Relaxed surfaces of NiCu3 (Cmmm)

Miller indices refer to the conventional cell with roughly a = 2.6 Å, b = 4.1 Å, c = 8.2 Å. A slab's termination, or an adsorbate's site, needn't be the most stable one. Unless it was free, the lattice is the bulk crystal's, which may come from another functional.

A (001) slab with O added as an adsorbate (21 Cu, 7 Ni and 1 O atoms), relaxed in RPBE with the first 14 atoms held:
29
Lattice="-4.6135 4.5536 0 -6.4724 -2.2768 0 0 0 20.4596" pbc="T T F"
Cu -5.745 -1.138 5.839
Cu -3.236 -1.138 5.839
Cu -9.305 1.138 5.839
Cu -6.797 1.138 5.839
Cu -4.289 1.138 5.839
Cu -1.78 1.138 5.839
Cu -5.341 3.415 5.839
Ni -7.525 0 7.906
Ni -5.017 0 7.906
Ni -2.508 0 7.906
Ni 0 0 7.906
Ni -8.578 2.277 7.906
Ni -6.069 2.277 7.906
Ni -3.561 2.277 7.906
Cu -5.311 -1.434 9.979
Cu -8.873 0.858 9.973
Cu -6.355 0.853 9.953
Cu -3.842 0.884 9.982
Cu -1.324 0.855 9.987
Cu -7.433 3.12 9.983
Cu -4.897 3.15 9.974
Cu -7.549 0.027 12.038
Cu -2.547 0.004 12.038
Cu -5.046 0.058 12.038
Cu -6.121 2.286 12.029
Cu -0.072 0.054 12.183
Cu -3.621 2.223 12.177
Cu -8.56 2.356 12.184
O -9.843 1.476 13.283

A (001) slab with O added as an adsorbate (21 Cu, 7 Ni and 1 O atoms), relaxed in RPBE with the first 14 atoms held:
29
Lattice="-4.6135 4.5536 0 -6.4724 -2.2768 0 0 0 20.4596" pbc="T T F"
Cu -7.525 0 5.836
Cu -5.017 0 5.836
Cu -2.508 0 5.836
Cu 0 0 5.836
Cu -8.578 2.277 5.836
Cu -6.069 2.277 5.836
Cu -3.561 2.277 5.836
Cu -5.745 -1.138 7.968
Cu -3.236 -1.138 7.968
Cu -9.305 1.138 7.968
Cu -6.797 1.138 7.968
Cu -4.289 1.138 7.968
Cu -1.78 1.138 7.968
Cu -5.341 3.415 7.968
Ni -5.474 0.297 10.015
Ni -2.957 0.286 10.018
Ni -0.464 0.275 10.023
Ni -6.516 2.588 10.023
Ni -8 0.264 10.055
Ni -9.012 2.573 10.057
Ni -4.025 2.576 10.054
Cu -5.719 -1.133 12.04
Cu -6.79 1.104 12.044
Cu -4.289 1.121 12.047
Cu -9.288 1.143 12.079
Cu -1.753 1.177 12.162
Cu -7.869 3.372 12.168
Cu -5.297 3.379 12.16
O -1.97 -0.338 13.308

A (001) slab (21 Cu and 7 Ni atoms), relaxed in RPBE with the first 14 atoms held:
28
Lattice="-4.6135 4.5536 0 -6.4724 -2.2768 0 0 0 20.4596" pbc="T T F"
Cu -5.745 -1.138 5.839
Cu -3.236 -1.138 5.839
Cu -9.305 1.138 5.839
Cu -6.797 1.138 5.839
Cu -4.289 1.138 5.839
Cu -1.78 1.138 5.839
Cu -5.341 3.415 5.839
Ni -7.525 0 7.906
Ni -5.017 0 7.906
Ni -2.508 0 7.906
Ni 0 0 7.906
Ni -8.578 2.277 7.906
Ni -6.069 2.277 7.906
Ni -3.561 2.277 7.906
Cu -5.302 -1.423 9.975
Cu -8.863 0.855 9.976
Cu -6.354 0.855 9.972
Cu -3.845 0.857 9.974
Cu -1.337 0.855 9.974
Cu -7.408 3.131 9.974
Cu -4.898 3.133 9.975
Cu -7.543 0.012 12.082
Cu -5.034 0.01 12.082
Cu -2.525 0.011 12.081
Cu -0.016 0.011 12.087
Cu -8.595 2.287 12.088
Cu -6.085 2.288 12.081
Cu -3.578 2.289 12.088

A (001) slab (21 Cu and 7 Ni atoms), relaxed in RPBE with the first 14 atoms held:
28
Lattice="-4.6135 4.5536 0 -6.4724 -2.2768 0 0 0 20.4596" pbc="T T F"
Cu -7.525 0 5.836
Cu -5.017 0 5.836
Cu -2.508 0 5.836
Cu 0 0 5.836
Cu -8.578 2.277 5.836
Cu -6.069 2.277 5.836
Cu -3.561 2.277 5.836
Cu -5.745 -1.138 7.968
Cu -3.236 -1.138 7.968
Cu -9.305 1.138 7.968
Cu -6.797 1.138 7.968
Cu -4.289 1.138 7.968
Cu -1.78 1.138 7.968
Cu -5.341 3.415 7.968
Ni -7.961 0.281 10.034
Ni -5.453 0.281 10.033
Ni -2.945 0.281 10.037
Ni -0.437 0.281 10.036
Ni -9.014 2.558 10.034
Ni -6.506 2.558 10.036
Ni -3.998 2.558 10.034
Cu -5.728 -1.148 12.084
Cu -9.29 1.128 12.084
Cu -6.781 1.128 12.084
Cu -4.273 1.128 12.084
Cu -1.765 1.128 12.088
Cu -7.833 3.405 12.088
Cu -5.326 3.406 12.086

A (001) slab with O2H added as an adsorbate (21 Cu, 1 H, 7 Ni and 2 O atoms), relaxed in RPBE with the first 14 atoms held:
31
Lattice="-4.6135 4.5536 0 -6.4724 -2.2768 0 0 0 20.4596" pbc="T T F"
Cu -5.745 -1.138 5.839
Cu -3.236 -1.138 5.839
Cu -9.305 1.138 5.839
Cu -6.797 1.138 5.839
Cu -4.289 1.138 5.839
Cu -1.78 1.138 5.839
Cu -5.341 3.415 5.839
Ni -7.525 0 7.906
Ni -5.017 0 7.906
Ni -2.508 0 7.906
Ni 0 0 7.906
Ni -8.578 2.277 7.906
Ni -6.069 2.277 7.906
Ni -3.561 2.277 7.906
Cu -6.224 -0.868 9.982
Cu -3.685 -0.827 9.972
Cu -9.751 1.428 9.963
Cu -7.262 1.416 9.962
Cu -4.738 1.424 9.959
Cu -2.246 1.44 10.011
Cu -5.794 3.728 9.964
Cu -4.886 -1.666 12.037
Cu -5.908 0.598 12.031
Cu -6.985 2.824 12.022
Cu -4.483 2.859 11.995
Cu -0.895 0.589 12.145
Cu -8.425 0.67 12.124
Cu -3.444 0.548 12.163
O -2.14 0.719 13.75
O -8.523 -0.106 14.245
H -2.925 2.261 14.676

A (001) slab (21 Cu and 7 Ni atoms), relaxed in RPBE with the first 14 atoms held:
28
Lattice="-4.6135 4.5536 0 -6.4724 -2.2768 0 0 0 20.4596" pbc="T T F"
Cu -7.525 0 5.836
Cu -5.017 0 5.836
Cu -2.508 0 5.836
Cu 0 0 5.836
Cu -8.578 2.277 5.836
Cu -6.069 2.277 5.836
Cu -3.561 2.277 5.836
Cu -5.745 -1.138 7.968
Cu -3.236 -1.138 7.968
Cu -9.305 1.138 7.968
Cu -6.797 1.138 7.968
Cu -4.289 1.138 7.968
Cu -1.78 1.138 7.968
Cu -5.341 3.415 7.968
Ni -7.981 0.29 10.033
Ni -5.472 0.291 10.034
Ni -2.965 0.291 10.032
Ni -0.456 0.291 10.034
Ni -9.034 2.568 10.035
Ni -6.525 2.568 10.031
Ni -4.017 2.568 10.033
Cu -6.664 -0.55 12.081
Cu -4.156 -0.55 12.082
Cu -1.648 -0.55 12.078
Cu -10.225 1.728 12.082
Cu -7.717 1.727 12.079
Cu -5.209 1.727 12.08
Cu -2.7 1.727 12.079

A (001) slab (21 Cu and 7 Ni atoms), relaxed in RPBE with the first 14 atoms held:
28
Lattice="-4.6135 4.5536 0 -6.4724 -2.2768 0 0 0 20.4596" pbc="T T F"
Cu -5.745 -1.138 5.839
Cu -3.236 -1.138 5.839
Cu -9.305 1.138 5.839
Cu -6.797 1.138 5.839
Cu -4.289 1.138 5.839
Cu -1.78 1.138 5.839
Cu -5.341 3.415 5.839
Ni -7.525 0 7.906
Ni -5.017 0 7.906
Ni -2.508 0 7.906
Ni 0 0 7.906
Ni -8.578 2.277 7.906
Ni -6.069 2.277 7.906
Ni -3.561 2.277 7.906
Cu -6.204 -0.846 9.97
Cu -3.695 -0.844 9.97
Cu -9.763 1.432 9.969
Cu -7.256 1.431 9.969
Cu -4.747 1.432 9.969
Cu -2.24 1.432 9.973
Cu -5.8 3.71 9.97
Cu -4.888 -1.685 12.074
Cu -8.449 0.592 12.078
Cu -5.94 0.592 12.074
Cu -3.431 0.593 12.077
Cu -0.925 0.593 12.077
Cu -6.993 2.87 12.074
Cu -4.484 2.869 12.074

A (112) slab (18 Cu and 6 Ni atoms, net moment 2.9 μB), relaxed in r2SCAN with the first 8 atoms held:
24
Lattice="2.4453 0 0 -0.4017 9.3687 0 0 0 23.9419" pbc="T T F"
Ni 0 0 10.993
Cu 1.734 2.321 10.982
Cu 1.022 4.684 10.993
Cu 0.31 7.048 11.004
Cu 0.712 1.267 12.937
Cu 0 3.631 12.949
Ni 1.022 8.315 12.949
Cu 1.734 5.994 12.96
Cu 0.401 9.197 6.992
Cu 1.336 4.354 7.071
Cu 0.521 6.722 7.123
Ni 2.146 2.002 7.18
Cu 1.597 8.128 8.93
Cu 0.329 3.377 9.044
Cu 1.948 5.705 9.041
Ni 1.035 1.029 9.08
Cu 1.519 2.61 14.901
Cu 0.693 4.938 14.898
Ni -0.013 7.286 14.862
Cu 1.87 0.187 15.012
Cu 0.501 1.593 16.819
Ni 1.321 6.313 16.762
Cu 2.131 3.961 16.871
Cu 0.219 8.487 16.95

A (010) slab (15 Cu and 5 Ni atoms, net moment 2.1 μB), relaxed in r2SCAN with the first 4 atoms held:
20
Lattice="2.6385 0 0 0 8.2481 0 0 0 22.3754" pbc="T T F"
Ni 1.319 0 11.188
Cu 0 2.038 11.188
Cu 1.319 4.124 11.188
Cu 0 6.21 11.188
Cu 1.319 4.124 7.046
Cu 0 2.043 7.055
Cu 0 6.205 7.055
Ni 1.319 0 7.207
Cu 1.319 2.042 9.117
Cu 0 4.124 9.109
Cu 1.319 6.206 9.117
Ni 0 0 9.17
Ni 0 0 13.205
Cu 1.319 2.042 13.259
Cu 0 4.124 13.267
Cu 1.319 6.206 13.259
Ni 1.319 0 15.169
Cu 0 2.043 15.32
Cu 1.319 4.124 15.329
Cu 0 6.205 15.32

A (110) slab (15 Cu and 5 Ni atoms, net moment 2.3 μB), relaxed in r2SCAN with the first 8 atoms held:
20
Lattice="2.4453 0 0 0 8.2481 0 0 0 24.137" pbc="T T F"
Ni 0.402 0 10.402
Cu 0.402 4.124 10.402
Cu 1.113 2.038 11.513
Cu 1.113 6.21 11.513
Ni 1.825 0 12.624
Cu 1.825 4.124 12.624
Cu 0.092 2.038 13.735
Cu 0.092 6.21 13.735
Cu 0.574 1.987 7.22
Cu 0.574 6.261 7.22
Cu 1.679 4.124 7.968
Ni 1.671 0 8.157
Cu 1.968 2.078 9.337
Cu 1.968 6.17 9.337
Ni 0.984 0 14.781
Cu 0.958 4.124 14.809
Cu 1.103 2.059 16.155
Cu 1.103 6.189 16.155
Ni 2.255 0 16.799
Cu 2.266 4.124 16.922

A (041) slab (30 Cu and 10 Ni atoms, net moment 4.6 μB), relaxed in r2SCAN with the first 16 atoms held:
40
Lattice="2.6385 0 0 -1.3192 16.6241 0 0 0 24.0966" pbc="T T F"
Cu 1.319 3.837 10.134
Cu 0 5.907 10.393
Ni 1.319 7.93 10.645
Cu 0 9.952 10.898
Cu 1.319 12.022 11.156
Cu 0 14.092 11.414
Ni 1.319 16.114 11.667
Cu 1.319 1.512 11.919
Cu 0 3.582 12.177
Cu 1.319 5.652 12.436
Ni 0 7.675 12.688
Cu 1.319 9.697 12.941
Cu 0 11.767 13.199
Cu 1.319 13.837 13.457
Ni 0 15.859 13.71
Cu 0 1.257 13.962
Cu 1.319 11.696 7.091
Cu 0 13.781 7.28
Ni 1.319 15.851 7.648
Cu 1.319 1.304 7.808
Cu 0 3.433 8.072
Cu 1.319 5.578 8.303
Ni 0 7.664 8.643
Cu 1.319 9.737 8.741
Cu 0 11.85 9.096
Cu 1.319 14.007 9.358
Ni 0 16.121 9.631
Cu 0 1.627 9.872
Cu 1.319 3.442 14.238
Cu 0 5.624 14.494
Ni 1.319 7.74 14.725
Cu 0 9.867 14.985
Cu 1.319 11.978 15.353
Cu 0 14.086 15.547
Ni 1.319 16.154 15.714
Cu 1.319 1.635 16.033
Cu 0 3.776 16.299
Cu 1.319 5.897 16.556
Ni 0 7.965 16.71
Cu 1.319 10.015 16.989

A (102) slab (30 Cu and 10 Ni atoms, net moment 4.9 μB), relaxed in r2SCAN with the first 16 atoms held:
40
Lattice="4.1177 0 0 0 9.7917 0 0 0 24.1673" pbc="T T F"
Ni 0 0 10.417
Cu 0 2.428 10.404
Cu 0 4.896 10.417
Cu 0 7.364 10.43
Cu 2.059 1.717 11.515
Cu 2.059 4.185 11.528
Cu 2.059 6.653 11.541
Ni 2.059 9.081 11.528
Cu 0 1.006 12.626
Cu 0 3.474 12.639
Ni 0 8.37 12.639
Cu 0 5.942 12.652
Cu 2.059 0.295 13.738
Cu 2.059 2.763 13.751
Cu 2.059 5.231 13.764
Ni 2.059 7.659 13.751
Cu 2.059 4.617 7.241
Cu 2.059 7.09 7.235
Cu 2.059 9.549 7.241
Ni 2.059 2.132 7.349
Cu 0 3.46 7.96
Cu 0 5.925 7.984
Cu 0 8.397 8.009
Ni 0 1.039 8.128
Cu 2.059 5.798 9.342
Cu 2.059 8.251 9.349
Ni 2.059 0.88 9.354
Cu 2.059 3.342 9.36
Cu 0 1.86 14.825
Cu 0 4.317 14.807
Ni 0 6.778 14.813
Cu 0 9.199 14.818
Ni 2.059 6.62 16.039
Cu 2.059 1.734 16.183
Cu 2.059 4.199 16.207
Cu 2.059 9.054 16.158
Ni 0 5.527 16.819
Cu 0 0.569 16.932
Cu 0 3.041 16.926
Cu 0 7.901 16.927
